Relaxed structures: Im-3m Li(100) on R-3m PtCoO2(01-12)

9 cells of Li(100) on 6 of PtCoO2(01-12), with [03-1] along [6-2-4-1]; the film is strained by +0.7% and −4.9% in the plane and +4.0% along its normal. The learned potential PET-MAD placed the film on the substrate, for up to three pairs of terminations. DFT then relaxed up to 6 Å on each side of the interface, with the rest of the substrate held and the rest of the film rigid, and the same atoms of each slab alone.

The interface (Co30Li63O60Pt30), relaxed in r2SCAN+rVV10:
183
Lattice="8.4461 6.1582 0 -8.4461 6.1582 0 0 0 35.84" pbc="T T F"
O -1.406 2.413 6.93
O 1.41 2.413 6.93
O -4.221 8.571 6.93
O -1.406 8.571 6.93
O 1.41 8.571 6.93
O 4.225 8.571 6.93
Co -2.812 3.49 7.441
Co 0.003 3.49 7.441
Co 2.818 3.49 7.441
Co -2.813 9.648 7.441
Co 0.003 9.648 7.441
Co 2.818 9.648 7.441
Pt -7.037 6.692 7.485
Pt -4.222 6.692 7.485
Pt -1.406 6.692 7.485
Pt 1.409 6.692 7.485
Pt 4.224 6.692 7.485
Pt 7.04 6.692 7.485
O -4.221 4.723 7.897
O -1.405 4.723 7.897
O 1.41 4.723 7.897
O 4.226 4.723 7.897
O -1.405 10.881 7.897
O 1.41 10.881 7.897
O -2.815 3.092 9.246
O 0.001 3.092 9.246
O 2.816 3.092 9.246
O -2.815 9.25 9.246
O 0.001 9.25 9.246
O 2.816 9.25 9.246
Co -4.223 4.237 9.745
Co -1.407 4.237 9.745
Co 1.408 4.237 9.745
Co 4.223 4.237 9.745
Co -1.407 10.396 9.745
Co 1.408 10.396 9.745
Pt -0.001 1.155 9.789
Pt -5.632 7.313 9.789
Pt -2.816 7.313 9.789
Pt -0.001 7.313 9.789
Pt 2.814 7.313 9.789
Pt 5.63 7.313 9.789
O -5.63 5.376 10.283
O -2.815 5.376 10.283
O 0.001 5.376 10.283
O 2.816 5.376 10.283
O 5.631 5.376 10.283
O 0 11.535 10.283
O -4.222 3.728 11.573
O -1.407 3.728 11.573
O 1.409 3.728 11.573
O 4.224 3.728 11.573
O -1.407 9.886 11.573
O 1.409 9.886 11.573
Pt -1.408 1.792 12.095
Pt 1.408 1.792 12.095
Co -5.631 4.871 12.095
Co -2.815 4.871 12.095
Co 0 4.871 12.095
Co 2.815 4.871 12.095
Co 5.631 4.871 12.095
Pt -4.223 7.95 12.095
Pt -1.408 7.95 12.095
Pt 1.408 7.95 12.095
Pt 4.223 7.95 12.095
Co 0 11.029 12.095
O -7.039 6.022 12.608
O -4.223 6.021 12.613
O -1.406 6.022 12.62
O 1.408 6.023 12.627
O 4.222 6.023 12.628
O 7.035 6.021 12.622
O -5.632 4.371 13.913
O -2.808 4.372 13.914
O 0.01 4.375 13.92
O 2.814 4.377 13.929
O 5.616 4.375 13.924
O -0.009 10.529 13.915
Pt -2.822 2.426 14.401
Pt 0.007 2.427 14.382
Pt 2.816 2.435 14.42
Co -7.043 5.527 14.434
Co -4.22 5.528 14.44
Pt -2.826 8.589 14.399
Pt -0.001 8.588 14.414
Pt 2.807 8.587 14.407
Co -1.395 5.534 14.455
Co 1.416 5.536 14.48
Co 4.211 5.535 14.481
Co 7.023 5.532 14.457
O -0.006 0.517 14.911
O -5.63 6.675 14.918
O -2.814 6.677 14.917
O 0.007 6.684 14.97
O 2.81 6.691 14.971
O 5.62 6.682 14.964
O -4.219 5.021 16.279
O -1.378 5.017 16.297
O 1.428 5.03 16.331
O 4.195 5.032 16.332
O -1.429 11.172 16.305
O 1.401 11.18 16.258
Pt -1.376 3.017 16.699
Pt -1.449 9.185 16.743
Pt 1.388 3.034 16.776
Co -8.429 6.155 16.838
Co -5.646 6.156 16.832
Co -2.808 6.167 16.839
Pt -4.232 9.211 16.823
Pt 4.234 9.226 16.762
Pt 1.373 9.257 16.802
Co 5.608 6.141 16.924
Co 0.029 6.158 16.915
Co 2.811 6.176 16.967
O -1.39 1.123 17.427
O 1.416 1.112 17.424
O -4.236 7.264 17.44
O -1.414 7.287 17.439
O 1.383 7.343 17.607
O 4.228 7.333 17.551
Li -1.459 4.801 18.278
Li -1.244 11.021 18.294
Li 2.641 4.251 18.37
Li -4.221 4.967 18.378
Li -2.678 1.979 18.511
Li 2.798 8.283 18.542
Li 0.02 1.581 18.575
Li -2.828 7.691 18.604
Li -0.175 8.125 18.64
Li -5.619 7.73 18.697
Li 1.437 11.003 18.803
Li 4.203 6.339 19.095
Li 5.118 3.938 19.216
Li 1.394 6.325 19.188
Li 0.328 3.812 19.869
Li -3.996 3.249 20.592
Li -2.233 5.761 20.613
Li 6.805 6.516 20.582
Li -0.711 10.18 21.293
Li -5.087 5.73 21.41
Li 2.824 3.944 21.509
Li 0.948 1.271 21.636
Li 1.853 8.698 21.614
Li -3.008 8.261 21.747
Li -1.645 3.105 21.832
Li 0.166 6.163 21.824
Li 4.329 6.667 21.822
Li 0.422 3.625 23.613
Li 5.114 4.309 23.613
Li -2.393 5.678 23.613
Li 2.299 6.362 23.613
Li 6.991 7.046 23.613
Li -5.209 7.73 23.613
Li -0.516 8.415 23.613
Li 4.176 9.099 23.613
Li 1.36 11.152 23.613
Li 0.889 1.233 25.366
Li -1.926 3.286 25.366
Li 2.766 3.97 25.366
Li -4.742 5.338 25.366
Li -0.049 6.023 25.366
Li 4.643 6.707 25.366
Li -2.865 8.075 25.366
Li 1.828 8.76 25.366
Li -0.988 10.812 25.366
Li 0.42 3.631 27.128
Li 5.112 4.315 27.128
Li -2.395 5.683 27.128
Li 2.297 6.368 27.128
Li 6.989 7.052 27.128
Li -5.211 7.736 27.128
Li -0.519 8.42 27.128
Li 4.174 9.105 27.128
Li 1.358 11.157 27.128
Li 0.887 1.238 29.042
Li -1.928 3.291 29.042
Li 2.764 3.975 29.042
Li -4.744 5.343 29.042
Li -0.051 6.028 29.042
Li 4.641 6.712 29.042
Li -2.867 8.081 29.042
Li 1.825 8.765 29.042
Li -0.99 10.818 29.042

The strained slab of Im-3m Li(100) alone (Li63), relaxed in r2SCAN+rVV10:
63
Lattice="8.4461 6.1582 0 -8.4461 6.1582 0 0 0 24" pbc="T T F"
Li 0.836 1.193 6.611
Li -1.979 3.231 6.594
Li 2.708 3.932 6.589
Li -4.793 5.295 6.58
Li -0.108 5.978 6.578
Li 4.583 6.664 6.601
Li -2.92 8.047 6.593
Li 1.77 8.715 6.581
Li -1.042 10.784 6.61
Li 0.366 3.594 8.498
Li 5.054 4.266 8.51
Li -2.444 5.634 8.497
Li 2.233 6.325 8.499
Li 6.926 7.008 8.515
Li -5.248 7.674 8.5
Li -0.566 8.363 8.498
Li 4.111 9.06 8.499
Li 1.317 11.1 8.5
Li 0.841 1.177 10.252
Li -1.975 3.238 10.263
Li 2.715 3.916 10.256
Li -4.787 5.288 10.267
Li -0.104 5.975 10.268
Li 4.583 6.659 10.255
Li -2.91 8.022 10.262
Li 1.773 8.704 10.267
Li -1.032 10.761 10.255
Li 0.371 3.573 11.993
Li 5.064 4.257 11.993
Li -2.444 5.626 11.993
Li 2.248 6.31 11.993
Li 6.941 6.994 11.993
Li -5.259 7.678 11.993
Li -0.567 8.363 11.993
Li 4.125 9.047 11.993
Li 1.31 11.1 11.993
Li 0.838 1.181 13.745
Li -1.977 3.234 13.745
Li 2.715 3.918 13.745
Li -4.792 5.287 13.745
Li -0.1 5.971 13.745
Li 4.592 6.655 13.745
Li -2.915 8.024 13.745
Li 1.777 8.708 13.745
Li -1.038 10.761 13.745
Li 0.369 3.579 15.508
Li 5.061 4.263 15.508
Li -2.446 5.632 15.508
Li 2.246 6.316 15.508
Li 6.938 7 15.508
Li -5.261 7.684 15.508
Li -0.569 8.369 15.508
Li 4.123 9.053 15.508
Li 1.308 11.106 15.508
Li 0.836 1.186 17.422
Li -1.979 3.239 17.422
Li 2.713 3.923 17.422
Li -4.795 5.292 17.422
Li -0.102 5.976 17.422
Li 4.59 6.66 17.422
Li -2.918 8.029 17.422
Li 1.775 8.713 17.422
Li -1.041 10.766 17.422
